Relaxed structures from a DFT study of these cases:
- an In dangling bond (backed by two P and one O) near the interface of Al2O3 on In-terminated InP(001)
- an In dangling bond (backed by two P and one O) with added H near the interface of Al2O3 on In-terminated InP(001)

They can include metastable forms and reference structures, such as a clean host or a free molecule. Learned potentials proposed many of the starting structures, and made any amorphous part.

A periodic cell (Al58H3In56O98P48, charge -1), relaxed in r2SCAN:
263
Lattice="11.8136 0 0 0 11.8136 0 0.3338 0.4991 31.6408" pbc="T T T"
In 6.457 5.719 0.007
In 0.509 0.133 0.082
In 8.988 3.054 0.142
O 7.886 10.85 0.107
In 2.765 3.307 0.226
In 11.504 6.304 0.162
In 6.058 0.054 0.41
In 8.925 9.233 0.909
In 2.942 9.091 1.008
P 4.517 4.762 1.54
P 7.398 1.79 1.682
P 10.285 4.654 1.68
P 1.541 1.722 1.823
P 1.355 7.412 1.829
P 7.312 7.495 1.762
P 10.641 10.787 1.859
P 4.548 10.664 2.025
In 5.89 3.284 3.144
In 8.94 0.313 3.185
In 11.814 3.21 3.183
In 3.057 6.077 3.213
In 8.848 6.097 3.248
In 0.046 9.11 3.309
In 2.971 0.341 3.396
In 5.979 9.022 3.354
P 4.537 1.792 4.747
P 10.331 1.791 4.712
P 1.537 4.631 4.677
P 7.38 4.65 4.726
P 4.41 7.622 4.741
P 10.357 7.589 4.706
P 7.499 10.585 4.689
P 1.546 10.56 4.781
In 11.793 0.252 6.144
In 5.991 0.241 6.192
In 2.994 3.203 6.229
In 8.873 3.209 6.235
In 0.068 6.132 6.169
In 5.944 6.178 6.182
In 8.926 9.092 6.212
In 3.003 9.105 6.276
P 1.459 1.693 7.608
P 4.482 4.727 7.635
P 7.456 1.686 7.716
P 10.391 4.678 7.669
P 1.511 7.608 7.691
P 7.43 7.626 7.67
P 4.527 10.57 7.697
P 10.391 10.574 7.674
In 2.92 0.172 9.087
In 6.013 3.265 9.106
In 8.912 0.178 9.213
In 11.858 3.175 9.154
In 3.006 6.137 9.168
In 8.926 6.16 9.155
In 6.008 9.102 9.21
In 11.846 9.086 9.166
H 3.124 3.025 9.365
P 4.003 2.181 10.195
P 1.456 4.727 10.627
P 7.475 4.671 10.647
P 4.499 7.593 10.642
P 1.512 10.548 10.649
P 10.402 1.695 10.65
P 10.381 7.622 10.658
P 7.43 10.572 10.703
In 5.796 0.513 11.844
In 8.935 3.178 12.147
In 5.992 6.137 12.14
In 3.007 9.065 12.112
In 8.897 9.086 12.123
In 11.862 0.218 12.158
In 2.896 3.295 12.18
In 11.839 6.164 12.155
P 4.537 10.57 13.427
P 1.506 1.747 13.626
P 7.468 1.701 13.565
P 4.513 4.64 13.611
P 10.418 4.637 13.646
P 1.53 7.622 13.634
P 10.362 10.537 13.631
P 7.504 7.569 13.654
In 5.98 9.174 14.942
In 3.082 12.005 14.887
In 8.935 0.307 15.072
In 6.003 3.13 15.06
In 3.027 6.114 15.063
In 11.788 9.021 15.124
In 11.841 3.17 15.198
In 8.956 6.054 15.177
P 4.646 1.459 16.447
P 1.434 10.729 16.373
P 4.632 7.575 16.454
P 7.292 10.752 16.462
P 1.577 4.687 16.594
P 10.428 1.622 16.699
P 7.439 4.554 16.654
P 10.498 7.438 16.745
In 2.982 9.102 17.448
In 8.819 9.108 17.541
In 3.053 2.917 17.646
In 6.33 6.413 17.966
In 0.356 0.405 18.195
In 8.851 2.974 18.174
In 6.043 0.333 18.434
In 0.465 6.15 18.443
O 1.499 7.931 18.367
O 7.307 8.088 18.615
O 1.524 2.011 18.797
O 7.766 1.389 19.151
O 4.429 3.295 19.163
H 9.596 4.042 19.318
O 2.655 10.139 19.313
O 8.605 10.228 19.371
O 3.352 5.966 19.676
Al 1.295 8.984 19.742
O 4.31 0.658 19.764
O 5.607 10.213 19.816
O 0.677 4.583 19.911
Al 7.12 9.28 19.92
Al 4.577 4.803 19.998
O 6.054 5.803 19.98
O 11.396 9.323 19.988
O 11.535 11.764 20.126
Al 1.099 2.905 20.238
Al 10.082 10.645 20.326
Al 3.959 10.822 20.321
O 11.702 6.934 20.639
Al 4.351 2.211 20.739
Al 7.931 1.403 20.955
O 11.386 2.453 21.01
O 6.22 2.16 21.133
Al 3.05 6.787 21.145
O 2.237 8.31 21.102
O 2.566 2.913 21.235
O 9.5 0.443 21.34
Al 0.408 5.48 21.395
O 7.129 8.222 21.394
Al 6.166 6.702 21.541
Al 10.936 8.325 21.5
O 4.721 4.001 21.592
O 9.546 9.544 21.624
O 8.497 3.046 21.705
Al 11.347 0.782 21.798
O 3.157 10.628 21.994
Al 10.225 3.24 22.131
Al 6.657 3.663 22.125
O 2.074 5.629 22.142
O 4.502 6.892 22.145
O 7.269 11.937 22.141
O 4.238 1.16 22.348
O 10.884 4.872 22.401
O 1.209 0.886 22.556
Al 3.032 4.054 22.591
O 6.879 5.428 22.562
O 9.825 7.375 22.637
Al 2.129 9.238 22.625
Al 8.436 8.561 22.684
O 0.309 9.047 22.681
Al 5.916 1.058 22.805
Al 8.915 11.506 23.01
Al 2.824 12.114 22.999
O 10.809 11.461 23.227
O 10.934 2.292 23.456
O 6.449 2.667 23.578
Al 10.199 6.004 23.645
O 1.573 3.704 23.769
O 2.848 8.086 23.793
O 4.107 4.725 23.879
O 8.502 9.975 23.868
Al 0.991 2.021 23.959
Al 3.779 6.543 23.973
O 7.571 7.696 24.03
Al 11.736 10.212 23.982
O 8.767 1.104 24.158
O 1.751 10.319 24.244
Al 7.173 6.008 24.255
O 2.749 1.207 24.549
O 8.882 5.183 24.453
O 6.092 0.421 24.582
O 11.672 6.342 24.597
Al 7.266 1.728 24.803
Al 1.136 5.084 24.869
O 5.275 6.832 24.861
Al 10.237 1.625 25.098
Al 8.135 8.947 25.294
Al 2.362 8.959 25.257
O 12.024 1.411 25.418
Al 4.993 4.525 25.389
O 6.73 4.751 25.428
O 2.568 5.938 25.39
O 10.957 9.551 25.415
O 6.322 9.556 25.583
O 9.406 7.582 25.765
Al 8.461 4.12 25.903
Al 11.324 7.749 25.875
O 10.156 3.306 25.985
Al 3.655 1.372 26.063
O 4.576 2.938 26.133
Al 5.373 8.154 26.052
Al 6.044 11.232 26.05
O 7.767 2.49 26.253
O 1.206 8.299 26.388
O 3.695 8.734 26.37
O 9.692 0.456 26.491
O 1.003 4.261 26.454
O 4.53 11.789 26.743
O 8.552 9.718 26.9
Al 10.232 10.51 26.884
Al 0.724 0.958 26.999
O 4.468 5.303 27.009
Al 2.587 5.068 27.143
Al 11.375 3.573 27.244
O 11.064 6.516 27.199
Al 9.299 6.633 27.243
O 6.532 7.444 27.245
O 12.039 11.155 27.239
O 2.363 1.422 27.312
O 8.614 5.038 27.444
O 6.904 12.073 27.4
Al 8.389 1.279 27.593
Al 2.567 8.066 27.753
Al 4.787 3.623 27.895
O 11.513 1.977 28.048
O 1.899 6.404 28.113
Al 5.528 6.311 28.265
Al 7.629 8.852 28.255
O 3.046 3.775 28.372
O 10.784 9.417 28.417
O 4.127 7.523 28.546
Al 5.359 12.137 28.527
O 4.864 2.049 28.621
O 6.13 4.611 28.646
Al 12.058 6.117 28.562
O 6.055 9.677 28.617
O 8.817 7.468 28.662
O 8.534 2.668 28.765
O 11.645 4.414 28.824
Al 0.388 10.35 28.774
Al 3.046 1.902 28.944
Al 7.86 4.248 28.913
O 1.977 9.504 28.859
O 9.199 12.117 29.036
O 3.664 11.926 29.337
Al 10.651 1.208 29.424
Al 5.149 8.542 29.569
Al 9.989 8.396 29.678
O 11.448 7.104 29.804
O 8.449 9.538 29.763
O 6.107 7.086 29.923
O 11.783 11.695 29.9
Al 3 10.486 29.976
Al 8.031 11.207 29.996
O 6.43 12.016 30.006
O 1.724 2.139 30.146
Al 0.558 3.484 30.178
O 8.115 4.84 30.609
O 10.902 2.473 30.727
O 4.154 9.359 30.716
H 4.276 2.981 30.87
O 1.28 4.737 31.185
O 10.37 8.456 31.424
O 2.099 10.828 31.436

A periodic cell (Al58H3In56O98P48, charge +1), relaxed in r2SCAN:
263
Lattice="11.8136 0 0 0 11.8136 0 0.3338 0.4991 31.6408" pbc="T T T"
In 0.504 0.13 0.059
In 8.965 3.016 0.106
O 7.867 10.84 0.107
In 2.741 3.274 0.183
In 11.497 6.263 0.151
In 6.04 0.031 0.411
In 8.903 9.214 0.876
In 2.921 9.061 0.986
P 4.502 4.746 1.514
P 7.399 1.761 1.689
P 10.261 4.616 1.675
P 1.536 1.705 1.816
P 1.336 7.392 1.839
P 7.298 7.473 1.768
P 10.629 10.763 1.84
P 4.532 10.618 2.03
In 5.861 3.26 3.091
In 8.952 0.288 3.181
In 11.794 3.178 3.156
In 3.048 6.042 3.177
In 8.85 6.081 3.223
In 11.839 9.099 3.296
In 2.955 0.307 3.368
In 5.964 8.989 3.351
P 4.544 1.756 4.711
P 10.357 1.756 4.735
P 1.507 4.627 4.651
P 7.377 4.587 4.724
P 10.344 7.57 4.71
P 7.49 10.559 4.682
P 4.377 7.571 4.785
P 1.533 10.546 4.783
In 6.151 6.319 6.042
In 2.938 3.131 6.106
In 5.999 0.223 6.166
In 11.827 0.236 6.191
In 8.914 3.191 6.24
In 0.065 6.127 6.16
In 8.937 9.1 6.196
In 2.991 9.128 6.288
P 1.514 1.697 7.67
P 7.463 1.679 7.687
P 10.405 4.677 7.676
P 1.485 7.632 7.682
P 7.446 7.645 7.732
P 4.511 10.604 7.689
P 10.382 10.567 7.69
P 4.318 4.52 7.827
H 3.543 3.693 8.694
In 8.934 0.224 9.193
In 3.014 0.255 9.17
In 6.077 3.139 9.228
In 11.873 3.192 9.165
In 8.961 6.15 9.176
In 2.943 6.251 9.224
In 5.947 9.135 9.199
In 11.846 9.11 9.185
P 1.516 10.595 10.636
P 4.498 1.724 10.655
P 10.413 1.71 10.652
P 1.501 4.704 10.653
P 7.474 4.704 10.656
P 4.506 7.622 10.668
P 10.403 7.622 10.674
P 7.45 10.573 10.665
In 5.989 0.261 12.139
In 2.998 3.224 12.105
In 8.954 3.212 12.124
In 2.96 9.08 12.092
In 8.912 9.083 12.148
In 11.864 0.231 12.176
In 11.854 6.141 12.192
In 5.99 6.151 12.174
P 4.468 10.544 13.493
P 1.506 1.792 13.591
P 7.467 1.773 13.581
P 4.485 4.662 13.597
P 1.516 7.646 13.64
P 10.354 10.559 13.631
P 10.398 4.647 13.663
P 7.498 7.589 13.661
In 3.034 0.258 14.919
In 5.993 9.174 14.992
In 8.92 0.304 15.09
In 5.946 3.182 15.093
In 3.003 6.127 15.069
In 11.766 9.034 15.145
In 11.846 3.19 15.204
In 8.951 6.08 15.204
P 1.417 10.747 16.373
P 4.637 1.473 16.457
P 4.61 7.59 16.454
P 7.284 10.772 16.479
P 1.567 4.704 16.604
P 10.408 1.646 16.68
P 7.427 4.575 16.657
P 10.493 7.453 16.758
In 2.972 9.126 17.463
In 8.819 9.124 17.563
In 3.036 2.928 17.666
In 6.317 6.433 17.979
In 0.33 0.41 18.204
In 8.838 2.984 18.195
O 1.476 7.961 18.354
In 6.029 0.344 18.477
In 0.486 6.161 18.485
O 7.284 8.115 18.608
O 1.489 2.025 18.784
O 7.761 1.398 19.153
O 4.422 3.309 19.157
H 9.6 4.075 19.298
O 2.637 10.16 19.31
O 8.587 10.25 19.37
O 3.322 5.975 19.669
Al 1.276 9.002 19.747
O 4.282 0.676 19.755
O 5.596 10.245 19.806
O 0.662 4.584 19.918
Al 7.105 9.298 19.93
Al 4.552 4.816 20.002
O 6.027 5.821 19.973
O 11.374 9.333 19.98
O 11.513 11.777 20.122
Al 1.078 2.905 20.244
Al 10.063 10.659 20.337
Al 3.938 10.841 20.328
O 11.694 6.936 20.627
Al 4.337 2.222 20.749
Al 7.918 1.409 20.967
O 11.361 2.46 21.003
O 6.205 2.164 21.128
Al 3.03 6.793 21.147
O 2.223 8.319 21.093
O 2.553 2.917 21.228
O 9.483 0.445 21.345
Al 0.391 5.483 21.405
O 7.108 8.232 21.391
Al 6.149 6.71 21.546
Al 10.918 8.329 21.496
O 4.704 4.005 21.588
O 9.524 9.543 21.615
O 8.481 3.053 21.701
Al 11.325 0.798 21.819
O 3.141 10.631 21.99
Al 10.207 3.249 22.134
Al 6.642 3.666 22.127
O 2.057 5.633 22.14
O 4.484 6.892 22.14
O 7.251 11.939 22.142
O 4.223 1.156 22.344
O 10.867 4.878 22.405
O 1.196 0.891 22.553
Al 3.013 4.058 22.593
O 6.863 5.431 22.557
O 9.812 7.377 22.629
Al 2.114 9.24 22.625
Al 8.422 8.563 22.685
O 0.294 9.052 22.671
Al 5.898 1.055 22.814
Al 8.896 11.509 23.02
Al 2.807 12.112 23.002
O 10.791 11.461 23.23
O 10.919 2.279 23.443
O 6.431 2.667 23.577
Al 10.181 6.012 23.65
O 1.555 3.708 23.765
O 2.833 8.085 23.788
O 4.092 4.724 23.877
O 8.49 9.975 23.869
Al 0.984 2.022 23.961
Al 3.764 6.542 23.978
O 7.558 7.696 24.027
Al 11.722 10.211 23.98
O 8.748 1.109 24.162
O 1.739 10.321 24.237
Al 7.153 6.011 24.255
O 2.735 1.208 24.549
O 8.865 5.184 24.45
O 6.075 0.424 24.589
O 11.66 6.347 24.594
Al 7.246 1.734 24.812
Al 1.121 5.088 24.869
O 5.267 6.832 24.855
Al 10.223 1.622 25.096
Al 8.125 8.946 25.296
Al 2.353 8.961 25.253
O 12.009 1.416 25.418
Al 4.981 4.513 25.384
O 6.716 4.746 25.424
O 2.557 5.938 25.39
O 10.946 9.551 25.414
O 6.316 9.557 25.587
O 9.395 7.58 25.759
Al 8.448 4.12 25.897
Al 11.315 7.752 25.872
O 10.143 3.303 25.978
Al 5.366 8.154 26.046
Al 3.645 1.366 26.061
O 4.564 2.931 26.135
Al 6.033 11.23 26.055
O 7.75 2.491 26.264
O 1.198 8.302 26.387
O 3.688 8.733 26.365
O 9.681 0.457 26.494
O 0.991 4.262 26.454
O 4.519 11.787 26.752
O 8.545 9.713 26.907
Al 10.221 10.508 26.883
Al 0.712 0.957 26.995
O 4.458 5.297 27.005
Al 2.579 5.066 27.139
Al 11.361 3.572 27.237
O 11.053 6.517 27.195
Al 9.289 6.629 27.236
O 6.525 7.444 27.244
O 12.023 11.156 27.237
O 2.351 1.419 27.312
O 8.606 5.034 27.44
O 6.892 12.071 27.408
Al 8.377 1.277 27.594
Al 2.561 8.063 27.745
Al 4.778 3.621 27.893
O 11.509 1.98 28.053
O 1.895 6.402 28.111
Al 5.518 6.307 28.254
Al 7.629 8.842 28.259
O 3.036 3.774 28.378
O 10.777 9.41 28.424
Al 12.053 6.116 28.548
O 4.122 7.524 28.541
Al 5.347 12.142 28.526
O 4.855 2.052 28.628
O 6.122 4.609 28.646
O 6.066 9.677 28.636
O 8.812 7.457 28.664
O 8.539 2.663 28.78
O 11.628 4.416 28.821
Al 0.382 10.343 28.765
Al 3.037 1.9 28.935
Al 7.851 4.243 28.9
O 1.972 9.502 28.855
O 9.182 12.105 29.037
O 3.652 11.93 29.344
Al 10.633 1.198 29.412
Al 5.143 8.539 29.564
Al 9.988 8.378 29.678
O 11.458 7.102 29.802
O 8.452 9.522 29.784
O 6.097 7.08 29.922
O 11.776 11.693 29.895
Al 2.992 10.484 29.968
Al 8.01 11.191 29.988
O 6.413 12.014 30.013
O 1.73 2.15 30.161
Al 0.54 3.478 30.162
O 8.104 4.829 30.607
O 10.897 2.456 30.727
O 4.145 9.354 30.713
H 4.309 2.961 30.891
O 1.252 4.724 31.195
O 10.343 8.397 31.44
O 2.092 10.82 31.436
In 6.79 6.208 31.626

A periodic cell (Al58H3In56O98P48, charge +1), relaxed in r2SCAN:
263
Lattice="11.8136 0 0 0 11.8136 0 0.3338 0.4991 31.6408" pbc="T T T"
In 0.518 0.135 0.053
In 8.986 3.03 0.108
In 11.519 6.279 0.142
O 7.89 10.853 0.098
In 2.76 3.293 0.187
In 6.06 0.042 0.404
In 8.922 9.226 0.87
In 2.938 9.068 0.984
P 4.515 4.754 1.526
P 7.415 1.772 1.682
P 10.295 4.629 1.661
P 1.553 1.712 1.81
P 1.354 7.398 1.838
P 7.318 7.484 1.751
P 10.647 10.772 1.838
P 4.554 10.626 2.016
In 5.896 3.276 3.101
In 8.968 0.3 3.171
In 11.819 3.191 3.153
In 3.072 6.068 3.192
In 8.874 6.09 3.202
In 5.983 8.991 3.34
In 0.046 9.107 3.291
In 2.978 0.31 3.352
P 4.55 1.762 4.705
P 10.372 1.771 4.727
P 1.534 4.629 4.667
P 7.414 4.631 4.688
P 10.361 7.58 4.7
P 7.505 10.57 4.667
P 4.42 7.589 4.769
P 1.551 10.555 4.78
In 6.01 0.227 6.148
In 2.948 3.119 6.135
In 11.859 6.103 6.147
In 6.034 6.179 6.135
In 11.841 0.251 6.171
In 8.89 3.198 6.203
In 8.929 9.093 6.18
In 3.03 9.126 6.257
P 4.685 4.458 7.489
P 1.513 1.704 7.685
P 7.469 1.673 7.684
P 10.374 4.682 7.671
P 7.436 7.642 7.68
P 1.463 7.654 7.658
P 4.51 10.616 7.683
P 10.376 10.585 7.663
H 3.93 5.296 8.351
In 11.824 3.181 9.133
In 5.964 9.13 9.148
In 3.003 0.247 9.166
In 8.927 0.218 9.177
In 6.04 3.113 9.211
In 8.922 6.171 9.155
In 11.808 9.141 9.167
In 2.629 6.492 9.527
P 7.446 4.696 10.634
P 1.503 10.591 10.636
P 4.468 1.728 10.652
P 10.395 1.707 10.653
P 1.438 4.649 10.701
P 4.516 7.648 10.685
P 10.39 7.622 10.662
P 7.436 10.57 10.655
In 5.987 0.274 12.121
In 3.006 3.215 12.134
In 8.93 3.22 12.108
In 2.958 9.118 12.124
In 8.902 9.089 12.138
In 11.853 0.234 12.172
In 5.987 6.13 12.18
In 11.801 6.152 12.227
P 4.473 10.571 13.504
P 1.491 1.792 13.598
P 7.458 1.778 13.578
P 4.476 4.667 13.612
P 1.508 7.651 13.64
P 10.344 10.562 13.628
P 10.367 4.637 13.677
P 7.489 7.592 13.653
In 3.025 0.269 14.931
In 5.994 9.179 14.991
In 8.914 0.309 15.086
In 5.943 3.181 15.1
In 2.991 6.135 15.078
In 11.755 9.042 15.147
In 11.836 3.193 15.213
In 8.933 6.088 15.212
P 1.41 10.749 16.375
P 4.632 1.478 16.463
P 4.607 7.597 16.45
P 7.281 10.777 16.477
P 1.558 4.708 16.608
P 10.401 1.646 16.682
P 7.417 4.579 16.663
P 10.487 7.457 16.757
In 2.971 9.131 17.461
In 8.817 9.131 17.563
In 3.034 2.938 17.671
In 6.31 6.442 17.982
In 0.327 0.415 18.207
In 8.835 2.99 18.198
O 1.476 7.966 18.351
In 6.03 0.348 18.481
In 0.482 6.168 18.491
O 7.281 8.123 18.605
O 1.488 2.029 18.781
O 7.763 1.4 19.151
O 4.426 3.314 19.156
H 9.603 4.084 19.293
O 2.64 10.164 19.307
O 8.589 10.255 19.369
O 3.329 5.98 19.665
Al 1.278 9.006 19.745
O 4.281 0.681 19.752
O 5.599 10.252 19.805
O 0.667 4.587 19.917
Al 7.108 9.303 19.931
Al 4.557 4.819 20.003
O 6.032 5.824 19.973
O 11.377 9.335 19.976
O 11.518 11.78 20.125
Al 1.081 2.908 20.245
Al 10.067 10.664 20.338
Al 3.94 10.846 20.328
O 11.696 6.937 20.622
Al 4.34 2.225 20.75
Al 7.921 1.411 20.967
O 11.362 2.463 20.998
O 6.209 2.166 21.124
Al 3.036 6.796 21.145
O 2.227 8.321 21.088
O 2.558 2.92 21.226
O 9.487 0.448 21.342
Al 0.395 5.486 21.406
O 7.111 8.235 21.389
Al 6.154 6.713 21.547
Al 10.921 8.332 21.493
O 4.708 4.006 21.587
O 9.527 9.545 21.611
O 8.485 3.055 21.697
Al 11.328 0.805 21.823
O 3.146 10.631 21.986
Al 10.211 3.252 22.133
Al 6.646 3.667 22.127
O 2.062 5.636 22.136
O 4.489 6.894 22.137
O 7.253 11.939 22.137
O 4.227 1.154 22.341
O 10.87 4.88 22.403
O 1.202 0.894 22.55
Al 3.017 4.061 22.593
O 6.867 5.432 22.555
O 9.818 7.379 22.625
Al 2.119 9.24 22.621
Al 8.427 8.565 22.684
O 0.299 9.054 22.666
Al 5.902 1.054 22.814
Al 8.9 11.511 23.018
Al 2.811 12.11 23.003
O 10.795 11.461 23.226
O 10.926 2.276 23.434
O 6.435 2.667 23.575
Al 10.186 6.016 23.651
O 1.56 3.711 23.762
O 2.838 8.087 23.784
O 4.098 4.726 23.875
O 8.495 9.976 23.866
Al 0.994 2.024 23.96
Al 3.77 6.545 23.98
O 7.565 7.697 24.023
Al 11.727 10.213 23.977
O 8.752 1.114 24.156
O 1.746 10.325 24.231
Al 7.157 6.013 24.254
O 8.87 5.185 24.446
O 2.742 1.21 24.546
O 6.082 0.423 24.585
O 11.668 6.35 24.589
Al 7.251 1.735 24.81
Al 1.128 5.091 24.869
O 5.275 6.836 24.852
Al 10.229 1.624 25.092
Al 8.131 8.946 25.294
Al 2.36 8.964 25.25
O 12.016 1.418 25.413
Al 4.988 4.511 25.382
O 6.723 4.746 25.42
O 2.563 5.941 25.386
O 10.953 9.551 25.409
O 6.324 9.557 25.583
O 9.403 7.58 25.754
Al 8.455 4.121 25.895
Al 11.323 7.754 25.87
O 10.151 3.306 25.971
Al 5.374 8.155 26.047
Al 3.652 1.365 26.06
O 4.573 2.929 26.13
Al 6.041 11.23 26.052
O 7.759 2.493 26.26
O 1.205 8.304 26.383
O 3.695 8.736 26.36
O 9.688 0.457 26.485
O 0.999 4.263 26.451
O 4.527 11.785 26.747
O 8.553 9.714 26.902
Al 10.229 10.51 26.88
Al 0.719 0.959 26.992
O 4.467 5.296 27
Al 2.587 5.066 27.138
Al 11.368 3.574 27.234
O 11.062 6.517 27.19
Al 9.297 6.631 27.234
O 6.536 7.443 27.239
O 12.032 11.157 27.231
O 2.358 1.418 27.309
O 8.614 5.035 27.437
O 6.901 12.073 27.401
Al 8.387 1.278 27.589
Al 2.569 8.065 27.742
Al 4.787 3.62 27.89
O 11.515 1.981 28.046
O 1.903 6.403 28.106
Al 5.529 6.306 28.25
Al 7.638 8.844 28.256
O 3.045 3.772 28.373
O 10.786 9.413 28.416
Al 12.061 6.116 28.545
O 4.132 7.523 28.532
Al 5.357 12.14 28.523
O 4.864 2.05 28.623
O 6.132 4.607 28.64
O 6.073 9.676 28.628
O 8.822 7.46 28.661
O 8.551 2.663 28.773
O 11.638 4.417 28.817
Al 0.39 10.346 28.761
Al 3.046 1.898 28.933
Al 7.862 4.243 28.9
O 1.98 9.503 28.85
O 9.196 12.106 29.026
O 3.663 11.928 29.339
Al 10.643 1.203 29.41
Al 5.152 8.537 29.558
Al 10 8.383 29.672
O 11.465 7.104 29.794
O 8.46 9.526 29.778
O 6.106 7.079 29.917
O 11.786 11.696 29.89
Al 3.001 10.483 29.965
Al 8.025 11.196 29.983
O 6.427 12.015 30.006
O 1.738 2.147 30.155
Al 0.556 3.482 30.159
O 8.114 4.831 30.605
O 10.91 2.462 30.723
O 4.152 9.351 30.707
H 4.318 2.98 30.882
O 1.276 4.731 31.181
O 10.37 8.419 31.43
O 2.101 10.82 31.433
In 6.796 6.21 31.626
